Relaxed surfaces of Sc4SbC2F2 (P63/mmc)

Miller indices refer to the conventional cell with roughly a = 3.4 Å, c = 26.2 Å. A slab's termination, or an adsorbate's site, needn't be the most stable one. Unless it was free, the lattice is the bulk crystal's, which may come from another functional.

A (0001) slab (4 C, 4 F, 2 Sb and 8 Sc atoms), relaxed in r2SCAN:
18
Lattice="3.3754 0 0 -1.6877 2.9232 0 0 0 40.0072" pbc="T T F"
F 1.688 0.974 7.409
Sc 0 1.949 8.497
C 0 0 9.763
Sc 1.688 0.974 10.948
Sb 0 1.949 13.31
Sc 1.688 0.974 15.671
C 0 0 16.856
Sc 0 1.949 18.124
F 1.688 0.974 19.175
F 0 1.949 20.832
Sc 1.688 0.974 21.883
C 0 0 23.151
Sc 0 1.949 24.336
Sb 1.688 0.974 26.697
Sc 0 1.949 29.059
C 0 0 30.244
Sc 1.688 0.974 31.511
F 0 1.949 32.598

A (10-11) slab (16 C, 16 F, 8 Sb and 32 Sc atoms), relaxed in r2SCAN:
72
Lattice="3.3754 0 0 1.6877 26.9053 0 0 0 28.945" pbc="T T F"
Sb 1.688 6.538 7.495
F 1.688 14.008 8.179
Sc 3.375 4.046 8.455
Sc 3.375 8.81 8.895
C 1.688 2.912 9.335
Sc 3.375 14.693 9.255
F 1.688 26.159 9.6
C 1.688 9.751 9.978
Sc 3.375 1.552 10.193
Sb 3.375 6.281 10.34
C 1.688 15.8 10.347
Sc 3.375 24.986 10.553
F 3.375 13.245 10.736
F 1.688 0.424 11.076
Sc 3.375 10.925 11.072
C 1.688 23.557 11.053
Sc 3.375 17.01 11.197
Sc 1.688 3.948 11.368
Sc 3.375 22.064 11.559
Sc 1.688 8.387 11.79
Sb 1.688 19.499 11.87
F 1.688 11.907 12.102
Sc 1.688 14.497 12.112
C 3.375 2.692 12.213
F 3.375 25.418 12.624
C 3.375 9.481 12.865
Sc 1.688 1.379 13.059
C 3.375 15.689 13.124
Sc 1.688 24.139 13.171
Sb 1.688 5.997 13.541
F 3.375 0.158 13.741
C 3.375 22.674 13.805
Sc 1.688 10.649 13.946
F 1.688 13.363 14.059
Sc 1.688 16.869 14.161
Sc 3.375 3.677 14.427
Sc 1.688 21.323 14.518
Sc 3.375 8.131 14.784
F 3.375 11.637 14.886
Sc 3.375 14.35 14.999
C 1.688 2.325 15.14
F 1.688 24.842 15.204
Sb 3.375 19.003 15.404
Sc 3.375 0.86 15.774
C 1.688 9.31 15.821
Sc 3.375 23.621 15.886
C 1.688 15.519 16.08
F 3.375 26.488 16.321
C 1.688 22.308 16.732
Sc 3.375 10.503 16.833
F 3.375 13.093 16.843
Sb 3.375 5.501 17.075
Sc 3.375 16.612 17.154
Sc 1.688 2.936 17.386
Sc 3.375 21.052 17.577
Sc 1.688 7.99 17.748
C 3.375 1.443 17.892
Sc 1.688 14.075 17.873
F 3.375 24.575 17.869
F 1.688 11.755 18.209
Sc 1.688 0.014 18.392
C 3.375 9.2 18.598
Sb 1.688 18.719 18.605
Sc 1.688 23.448 18.752
C 3.375 15.248 18.967
F 1.688 25.746 19.344
C 3.375 22.088 19.61
Sc 1.688 10.307 19.69
Sc 1.688 16.19 20.05
Sc 1.688 20.953 20.49
F 3.375 10.992 20.766
Sb 3.375 18.461 21.45

A (10-11) slab (24 C, 24 F, 12 Sb and 48 Sc atoms), relaxed in r2SCAN:
108
Lattice="3.3754 0 0 1.6877 26.9053 0 0 0 34.7567" pbc="T T F"
Sb 1.688 6.474 7.391
F 1.688 14.219 8.092
Sc 3.375 4.042 8.407
Sc 3.375 8.701 8.805
Sc 3.375 14.786 9.221
C 1.688 2.848 9.264
F 1.688 26.069 9.58
C 1.688 9.729 9.856
Sc 3.375 1.465 10.083
Sb 3.375 6.226 10.417
C 1.688 15.824 10.4
F 3.375 13.208 10.525
Sc 3.375 24.975 10.639
Sc 3.375 10.957 10.884
F 1.688 0.338 11.011
C 1.688 23.578 11.209
Sc 1.688 3.819 11.274
Sc 3.375 16.988 11.291
Sc 1.688 8.456 11.683
Sc 3.375 22.1 11.719
F 1.688 11.981 11.956
Sb 1.688 19.5 11.995
C 3.375 2.547 12.13
Sc 1.688 14.448 12.114
C 3.375 9.586 12.742
F 3.375 25.501 12.728
Sc 1.688 1.227 13.041
C 3.375 15.592 13.166
Sc 1.688 24.193 13.33
Sb 1.688 5.993 13.387
Sc 1.688 10.751 13.829
F 3.375 0.13 13.925
C 3.375 22.726 13.944
F 1.688 13.244 14.04
Sc 3.375 3.597 14.163
Sc 1.688 16.751 14.238
Sc 3.375 8.227 14.591
Sc 1.688 21.341 14.636
F 3.375 11.637 14.905
C 1.688 2.369 15.035
Sc 3.375 14.223 15.046
Sb 3.375 18.935 15.41
F 1.688 24.871 15.416
C 1.688 9.288 15.68
Sc 3.375 1.035 15.904
C 1.688 15.392 16.123
Sc 3.375 23.617 16.056
Sb 3.375 5.746 16.268
F 3.375 26.783 16.685
Sc 3.375 10.437 16.772
C 1.688 22.242 16.818
F 3.375 13.001 16.928
Sc 1.688 3.393 17.114
Sc 3.375 16.465 17.213
Sc 1.688 7.9 17.544
Sc 3.375 20.971 17.643
F 1.688 11.364 17.829
C 3.375 2.122 17.938
Sc 1.688 13.928 17.984
F 3.375 24.487 18.072
Sb 1.688 18.619 18.488
C 3.375 8.973 18.633
Sc 1.688 0.748 18.701
Sc 1.688 23.33 18.852
C 3.375 15.076 19.077
Sb 1.688 5.43 19.347
F 1.688 26.399 19.341
Sc 1.688 10.142 19.711
C 3.375 21.996 19.722
F 1.688 12.728 19.851
Sc 3.375 3.024 20.121
Sc 1.688 16.137 20.166
Sc 3.375 7.614 20.519
Sc 1.688 20.768 20.594
F 3.375 11.121 20.717
C 1.688 1.639 20.813
F 1.688 24.234 20.832
Sc 3.375 13.614 20.927
Sc 3.375 0.171 21.427
Sb 3.375 18.372 21.37
C 1.688 8.773 21.59
Sc 3.375 23.138 21.716
C 1.688 14.779 22.015
F 3.375 25.769 22.029
Sc 3.375 9.917 22.643
C 1.688 21.818 22.627
Sb 3.375 4.864 22.761
F 3.375 12.384 22.801
Sc 1.688 2.264 23.037
Sc 3.375 15.909 23.073
C 3.375 0.787 23.548
Sc 1.688 7.377 23.466
Sc 3.375 20.545 23.482
F 3.375 24.027 23.746
Sc 1.688 13.407 23.873
Sc 3.375 26.295 24.117
F 1.688 11.157 24.232
Sb 1.688 18.138 24.339
C 3.375 8.541 24.357
Sc 1.688 22.899 24.674
C 3.375 14.635 24.901
F 1.688 25.201 25.177
Sc 1.688 9.578 25.536
C 3.375 21.517 25.493
Sc 1.688 15.664 25.952
Sc 1.688 20.322 26.35
F 3.375 10.145 26.665
Sb 3.375 17.89 27.366

A (10-13) slab (16 C, 16 F, 8 Sb and 32 Sc atoms), relaxed in r2SCAN:
72
Lattice="3.3754 0 0 1.6877 28.147 0 0 0 29.2036" pbc="T T F"
F 1.688 13.318 7.36
Sb 3.375 5.451 7.95
Sc 1.688 2.938 8.482
Sc 3.375 13.792 8.528
C 3.375 1.587 9.034
Sc 1.688 0.063 9.499
F 3.375 12.18 9.84
C 1.688 14.692 9.809
F 1.688 26.852 9.839
Sc 1.688 7.132 9.89
F 1.688 24.157 10.94
Sb 1.688 4.429 11.027
Sc 3.375 15.603 10.952
Sc 1.688 12.961 11.14
Sc 3.375 1.956 11.227
C 3.375 7.871 11.151
C 1.688 0.462 11.684
Sc 3.375 23.224 11.809
Sc 1.688 27.078 12.086
F 1.688 11.158 12.342
C 1.688 21.71 12.292
Sc 1.688 8.868 12.389
Sb 1.688 17.715 12.362
C 3.375 13.793 12.486
Sc 3.375 20.274 12.547
F 3.375 25.653 12.457
Sc 3.375 6.28 12.695
F 3.375 9.697 13.472
Sc 1.688 14.62 13.74
Sb 3.375 3.414 13.833
Sc 3.375 11.952 13.883
F 3.375 23.548 13.872
Sc 1.688 0.829 13.962
C 1.688 7.17 14.016
C 1.688 27.49 14.328
Sc 1.688 22.147 14.438
Sc 3.375 25.951 14.766
C 3.375 20.607 14.875
C 1.688 12.781 15.187
Sc 1.688 19.121 15.242
Sc 3.375 7.998 15.321
F 1.688 24.55 15.331
Sb 3.375 16.536 15.371
Sc 1.688 5.33 15.464
F 3.375 10.254 15.731
Sc 3.375 13.671 16.509
C 3.375 6.158 16.717
F 1.688 22.445 16.747
Sc 1.688 27.824 16.657
Sb 1.688 2.235 16.842
Sc 1.688 11.083 16.815
F 1.688 8.792 16.862
C 3.375 26.388 16.912
Sc 3.375 21.019 17.117
Sc 1.688 24.873 17.394
C 1.688 19.488 17.519
Sc 3.375 17.994 17.977
Sc 1.688 6.99 18.063
C 3.375 12.079 18.053
Sb 1.688 15.521 18.177
Sc 3.375 4.347 18.252
F 3.375 23.94 18.264
Sc 1.688 12.818 19.314
C 1.688 5.258 19.395
F 3.375 7.77 19.363
F 3.375 21.245 19.365
Sc 1.688 19.888 19.705
C 3.375 18.364 20.17
Sc 3.375 6.158 20.675
Sc 1.688 17.013 20.721
Sb 3.375 14.5 21.254
F 1.688 6.632 21.844

A (10-13) slab (24 C, 24 F, 12 Sb and 48 Sc atoms), relaxed in r2SCAN:
108
Lattice="3.3754 0 0 1.6877 28.147 0 0 0 34.7589" pbc="T T F"
F 1.688 13.212 7.534
Sb 3.375 5.34 7.732
Sc 1.688 2.798 8.32
Sc 3.375 13.719 8.689
C 3.375 1.452 8.906
Sc 3.375 28.077 9.395
Sc 1.688 7.064 9.686
F 1.688 26.734 9.763
C 1.688 14.655 9.943
F 3.375 12.143 10.046
Sb 1.688 4.335 10.809
C 3.375 7.824 10.951
Sc 3.375 1.858 11.082
Sc 3.375 15.602 11.06
F 1.688 24.352 11.192
Sc 1.688 12.968 11.321
C 1.688 0.341 11.58
Sc 3.375 23.278 11.989
Sc 1.688 26.966 12.042
Sc 1.688 8.798 12.21
C 1.688 21.758 12.348
Sb 1.688 17.719 12.435
Sc 3.375 6.189 12.461
F 1.688 11.172 12.538
Sc 3.375 20.279 12.581
C 3.375 13.824 12.65
F 3.375 25.622 12.69
F 3.375 9.533 13.418
Sb 3.375 3.391 13.674
C 1.688 7.064 13.746
Sc 1.688 0.832 13.789
Sc 1.688 14.678 13.899
Sc 3.375 11.994 14.041
F 3.375 23.495 14.091
C 1.688 27.566 14.323
Sc 1.688 22.081 14.511
C 3.375 20.527 14.895
Sc 3.375 26.077 14.899
Sc 3.375 7.988 15.023
Sc 1.688 5.368 15.271
Sc 1.688 19.056 15.317
C 1.688 12.843 15.362
F 1.688 24.801 15.515
Sb 3.375 16.526 15.611
F 3.375 10.373 15.665
F 1.688 8.655 16.256
Sb 1.688 2.538 16.356
C 3.375 6.181 16.558
Sc 1.688 28.14 16.576
Sc 3.375 13.672 16.685
F 1.688 22.366 16.679
Sc 1.688 11.043 16.886
Sc 3.375 21.033 17.112
C 3.375 26.749 17.126
C 1.688 19.527 17.633
Sc 1.688 25.243 17.647
Sc 1.688 7.085 17.873
Sc 3.375 4.457 18.074
F 3.375 23.91 18.08
C 3.375 11.948 18.201
Sc 3.375 18.136 18.183
Sb 1.688 15.591 18.403
F 1.688 9.474 18.503
Sb 3.375 1.603 19.148
F 3.375 7.756 19.094
F 3.375 21.475 19.243
C 1.688 5.286 19.396
Sc 3.375 27.22 19.442
Sc 1.688 12.761 19.488
Sc 3.375 10.141 19.736
Sc 1.688 20.199 19.86
C 1.688 25.749 19.864
Sc 3.375 24.195 20.248
C 3.375 18.71 20.435
Sc 3.375 6.135 20.718
F 1.688 22.781 20.668
Sc 1.688 3.451 20.86
C 1.688 11.065 21.013
Sc 1.688 17.297 20.97
Sb 3.375 14.738 21.085
F 3.375 8.596 21.341
C 3.375 4.305 22.109
F 1.688 20.654 22.069
F 1.688 6.957 22.221
Sc 1.688 25.997 22.178
Sb 1.688 0.41 22.324
Sc 3.375 11.94 22.298
C 3.375 24.518 22.41
Sc 1.688 9.331 22.549
Sc 3.375 19.31 22.716
Sc 1.688 22.998 22.77
C 1.688 17.788 23.179
Sc 1.688 5.161 23.438
F 3.375 21.924 23.567
Sc 3.375 2.527 23.699
Sc 3.375 16.271 23.677
C 3.375 10.305 23.808
Sb 1.688 13.794 23.95
F 3.375 5.986 24.713
C 1.688 3.474 24.816
F 3.375 19.542 24.996
Sc 1.688 11.065 25.073
Sc 1.688 18.199 25.364
C 3.375 16.677 25.853
Sc 3.375 4.41 26.07
Sc 1.688 15.331 26.438
Sb 3.375 12.789 27.027
F 1.688 4.917 27.224

A (10-12) slab (16 C, 16 F, 8 Sb and 32 Sc atoms), relaxed in r2SCAN:
72
Lattice="3.3754 0 0 0 27.3776 0 0 0 29.7806" pbc="T T F"
F 1.688 13.649 7.411
Sc 0 14.286 8.506
Sb 0 5.78 8.851
Sc 1.688 3.237 9.552
C 1.688 15.345 9.653
F 0 12.858 10.017
F 1.688 25.676 10.089
C 0 1.987 10.274
Sc 1.688 7.851 10.48
Sc 0 16.42 10.656
Sc 1.688 0.527 10.944
Sc 0 24.397 10.891
Sc 1.688 13.81 11.2
C 1.688 22.916 11.216
Sc 0 21.372 11.536
C 0 8.702 11.639
Sb 1.688 18.805 11.581
Sb 1.688 5.218 11.745
F 0 26.671 11.687
Sc 0 2.755 12.409
C 0 14.8 12.431
F 1.688 12.15 12.621
Sc 1.688 9.813 12.809
F 0 24.571 12.999
C 1.688 1.408 13.094
Sc 0 7.243 13.333
Sc 1.688 23.234 13.386
Sc 1.688 15.766 13.58
F 0 10.718 13.823
C 0 21.698 13.842
Sc 0 27.374 13.767
Sc 0 13.123 14.027
F 1.688 26.078 14.291
Sc 1.688 20.268 14.383
C 1.688 8.278 14.544
Sb 0 4.583 14.78
Sb 0 17.801 15.001
C 1.688 14.106 15.236
Sc 1.688 2.116 15.398
F 1.688 23.684 15.49
Sc 0 9.261 15.753
C 0 0.686 15.939
F 0 11.666 15.957
Sc 0 22.388 16.014
Sc 1.688 6.618 16.201
Sc 0 15.14 16.448
Sc 1.688 26.527 16.395
C 1.688 20.976 16.686
F 0 25.191 16.782
Sc 1.688 12.571 16.972
F 1.688 10.234 17.16
C 0 7.584 17.35
Sc 0 19.629 17.371
Sb 1.688 17.166 18.035
C 0 13.682 18.142
F 0 23.09 18.093
Sc 0 1.012 18.244
Sb 1.688 3.579 18.2
Sc 1.688 8.573 18.581
C 1.688 26.845 18.565
Sc 1.688 21.857 18.836
Sc 0 25.365 18.89
Sc 0 5.963 19.125
Sc 1.688 14.532 19.3
C 0 20.396 19.507
F 1.688 24.085 19.691
F 0 9.526 19.764
C 1.688 7.039 20.128
Sc 1.688 19.147 20.229
Sb 0 16.604 20.93
Sc 0 8.097 21.275
F 1.688 8.735 22.369

A (10-12) slab (24 C, 24 F, 12 Sb and 48 Sc atoms), relaxed in r2SCAN:
108
Lattice="3.3754 0 0 0 27.3776 0 0 0 35.492" pbc="T T F"
F 1.688 13.738 7.476
Sb 0 5.673 8.646
Sc 0 14.354 8.578
Sc 1.688 3.161 9.426
C 1.688 15.398 9.743
F 0 12.902 10.068
F 1.688 25.6 10.064
C 0 1.885 10.159
Sc 1.688 7.722 10.304
Sc 1.688 0.428 10.821
Sc 0 16.451 10.762
Sc 0 24.385 10.998
Sc 1.688 13.835 11.266
C 1.688 22.938 11.4
C 0 8.625 11.458
F 0 26.584 11.632
Sb 1.688 5.107 11.662
Sb 1.688 18.833 11.729
Sc 0 21.407 11.732
Sc 0 2.641 12.263
C 0 14.808 12.507
Sc 1.688 9.742 12.612
F 1.688 12.151 12.652
C 1.688 1.287 12.981
F 0 24.655 13.138
Sc 0 7.174 13.152
Sc 1.688 23.294 13.578
F 0 10.615 13.719
Sc 1.688 15.753 13.676
Sc 0 27.255 13.735
C 0 21.76 14.018
Sc 0 13.109 14.081
C 1.688 8.197 14.327
Sc 1.688 20.302 14.537
F 1.688 26.059 14.487
Sb 0 4.573 14.619
Sc 1.688 2.109 15.115
Sb 0 17.8 15.062
C 1.688 14.087 15.308
Sc 0 9.252 15.507
F 1.688 23.718 15.727
C 0 0.788 15.842
F 0 11.673 15.877
Sc 1.688 6.674 16.049
Sc 0 22.396 16.21
Sc 0 15.059 16.54
Sc 1.688 26.734 16.547
F 1.688 10.048 16.667
C 1.688 20.938 16.807
Sc 1.688 12.466 17.035
C 0 7.63 17.245
F 0 25.49 17.181
Sb 1.688 4.025 17.478
Sc 0 19.578 17.478
Sc 0 1.557 18.014
Sb 1.688 17.11 18.014
C 0 13.506 18.247
F 0 23.023 18.311
Sc 1.688 8.669 18.457
C 1.688 0.198 18.685
F 1.688 11.087 18.825
Sc 1.688 21.779 18.945
Sc 0 6.077 18.952
Sc 0 26.117 19.282
Sc 1.688 14.461 19.443
F 0 9.462 19.615
C 0 20.347 19.65
F 1.688 24.795 19.765
Sc 0 11.883 19.985
C 1.688 7.048 20.184
Sb 0 3.335 20.43
Sc 1.688 19.026 20.377
Sb 0 16.562 20.873
Sc 1.688 0.833 20.955
F 1.688 22.454 21.006
C 1.688 12.938 21.165
Sc 0 8.026 21.411
C 0 26.753 21.475
Sc 1.688 5.382 21.816
F 0 10.52 21.773
Sc 0 21.258 21.757
Sc 1.688 25.219 21.914
Sc 0 13.961 22.34
F 0 23.858 22.354
C 1.688 19.849 22.511
F 1.688 8.984 22.84
Sc 1.688 11.394 22.88
C 0 6.327 22.985
Sc 0 18.494 23.229
Sb 1.688 2.303 23.763
Sb 1.688 16.028 23.83
Sc 0 27.106 23.76
F 0 21.929 23.86
C 0 12.51 24.034
C 1.688 25.575 24.092
Sc 1.688 7.3 24.226
Sc 0 24.128 24.494
Sc 0 4.684 24.73
Sc 1.688 20.707 24.671
Sc 1.688 13.413 25.188
C 0 19.251 25.333
F 0 8.233 25.424
F 1.688 22.913 25.428
C 1.688 5.737 25.749
Sc 1.688 17.975 26.066
Sb 0 15.462 26.846
Sc 0 6.781 26.914
F 1.688 7.397 28.016

A (10-10) slab (16 C, 16 F, 8 Sb and 32 Sc atoms), relaxed in r2SCAN:
72
Lattice="3.3754 0 0 0 26.7461 0 0 0 27.567" pbc="T T F"
Sb 1.688 6.687 7.446
F 1.688 14.204 7.442
F 1.688 25.915 7.442
Sc 0 15.028 8.415
Sc 0 25.091 8.415
Sc 0 4.321 8.647
Sc 0 9.052 8.647
C 1.688 16.264 9.356
C 1.688 23.855 9.356
C 1.688 3.26 9.623
C 1.688 10.113 9.623
F 0 13.776 10.071
Sc 0 17.556 10.08
Sc 0 22.563 10.08
F 0 26.344 10.071
Sb 0 6.687 10.383
Sc 0 1.976 10.59
Sc 0 11.397 10.59
Sb 1.688 20.06 10.67
Sc 1.688 15.159 11.251
Sc 1.688 24.961 11.251
F 1.688 0.899 11.512
F 1.688 12.474 11.512
Sc 1.688 4.429 11.558
Sc 1.688 8.944 11.558
C 0 16.46 12.126
C 0 23.659 12.126
C 0 3.234 12.511
C 0 10.139 12.511
Sc 1.688 17.752 13.021
Sc 1.688 22.367 13.021
F 1.688 14.225 13.279
F 1.688 25.894 13.279
Sc 1.688 1.953 13.46
Sb 1.688 6.687 13.523
Sc 1.688 11.42 13.46
Sb 0 20.06 14.044
Sc 0 15.326 14.107
Sc 0 24.793 14.107
F 0 0.852 14.288
F 0 12.521 14.288
Sc 0 4.379 14.546
Sc 0 8.994 14.546
C 1.688 16.607 15.056
C 1.688 23.512 15.056
C 1.688 3.087 15.441
C 1.688 10.286 15.441
Sc 0 17.802 16.009
Sc 0 22.317 16.009
F 0 14.272 16.055
F 0 25.847 16.055
Sc 0 1.785 16.316
Sc 0 11.588 16.316
Sb 0 6.687 16.897
Sc 1.688 15.349 16.977
Sc 1.688 24.77 16.977
Sb 1.688 20.06 17.184
F 1.688 0.403 17.496
Sc 1.688 4.183 17.488
Sc 1.688 9.19 17.488
F 1.688 12.971 17.496
C 0 16.633 17.944
C 0 23.486 17.944
C 0 2.891 18.211
C 0 10.482 18.211
Sc 1.688 17.694 18.92
Sc 1.688 22.425 18.92
Sc 1.688 1.655 19.152
Sc 1.688 11.718 19.152
F 0 0.831 20.125
F 0 12.542 20.125
Sb 0 20.06 20.121

A (10-10) slab (24 C, 24 F, 12 Sb and 48 Sc atoms), relaxed in r2SCAN:
108
Lattice="3.3754 0 0 0 26.7461 0 0 0 33.4133" pbc="T T F"
Sb 1.688 6.687 7.389
F 1.688 14.379 7.391
F 1.688 25.74 7.391
Sc 0 15.104 8.429
Sc 0 25.015 8.429
Sc 0 4.332 8.579
Sc 0 9.041 8.579
C 1.688 3.227 9.54
C 1.688 10.146 9.54
C 1.688 16.288 9.452
C 1.688 23.831 9.452
F 0 13.732 9.962
F 0 26.387 9.962
Sc 0 17.544 10.206
Sc 0 22.575 10.206
Sb 0 6.687 10.386
Sc 0 1.923 10.48
Sc 0 11.45 10.48
Sb 1.688 20.06 10.837
Sc 1.688 15.119 11.318
Sc 1.688 25 11.318
F 1.688 0.818 11.458
Sc 1.688 4.362 11.458
Sc 1.688 9.011 11.458
F 1.688 12.555 11.458
C 0 16.395 12.218
C 0 23.724 12.218
C 0 3.153 12.415
C 0 10.22 12.415
Sc 1.688 17.693 13.129
Sc 1.688 22.426 13.129
Sc 1.688 1.895 13.4
Sb 1.688 6.687 13.383
Sc 1.688 11.478 13.4
F 1.688 14.148 13.365
F 1.688 25.971 13.365
Sb 0 20.06 14.097
Sc 0 15.264 14.211
Sc 0 24.856 14.211
F 0 0.883 14.365
Sc 0 4.353 14.365
Sc 0 9.021 14.365
F 0 12.49 14.365
C 1.688 16.562 15.143
C 1.688 23.557 15.143
C 1.688 3.185 15.337
C 1.688 10.188 15.337
Sc 0 17.745 16.1
Sc 0 22.374 16.1
F 0 14.235 16.19
F 0 25.884 16.19
Sc 0 1.924 16.306
Sb 0 6.687 16.31
Sc 0 11.449 16.306
Sc 1.688 15.297 17.108
Sb 1.688 20.06 17.103
Sc 1.688 24.822 17.108
F 1.688 0.862 17.223
F 1.688 12.511 17.223
Sc 1.688 4.372 17.313
Sc 1.688 9.001 17.313
C 0 16.558 18.076
C 0 23.561 18.076
C 0 3.189 18.27
C 0 10.184 18.27
F 1.688 14.256 19.048
Sc 1.688 17.726 19.048
Sc 1.688 22.394 19.048
F 1.688 25.863 19.048
Sc 1.688 1.891 19.203
Sc 1.688 11.483 19.203
Sb 1.688 6.687 19.317
F 0 0.775 20.048
F 0 12.598 20.048
Sc 0 15.268 20.014
Sb 0 20.06 20.03
Sc 0 24.851 20.014
Sc 0 4.32 20.284
Sc 0 9.053 20.284
C 1.688 16.526 20.998
C 1.688 23.593 20.998
C 1.688 3.022 21.195
C 1.688 10.351 21.195
F 0 14.191 21.955
Sc 0 17.735 21.955
Sc 0 22.384 21.955
F 0 25.928 21.955
Sc 0 1.746 22.095
Sc 0 11.627 22.095
Sb 0 6.687 22.576
Sc 1.688 15.296 22.933
Sc 1.688 24.823 22.933
Sb 1.688 20.06 23.027
Sc 1.688 4.171 23.207
Sc 1.688 9.202 23.207
F 1.688 0.359 23.451
F 1.688 13.014 23.451
C 0 16.6 23.874
C 0 23.519 23.874
C 0 2.915 23.961
C 0 10.458 23.961
Sc 1.688 17.705 24.834
Sc 1.688 22.414 24.834
Sc 1.688 1.731 24.984
Sc 1.688 11.642 24.984
F 0 1.006 26.022
F 0 12.367 26.022
Sb 0 20.06 26.024
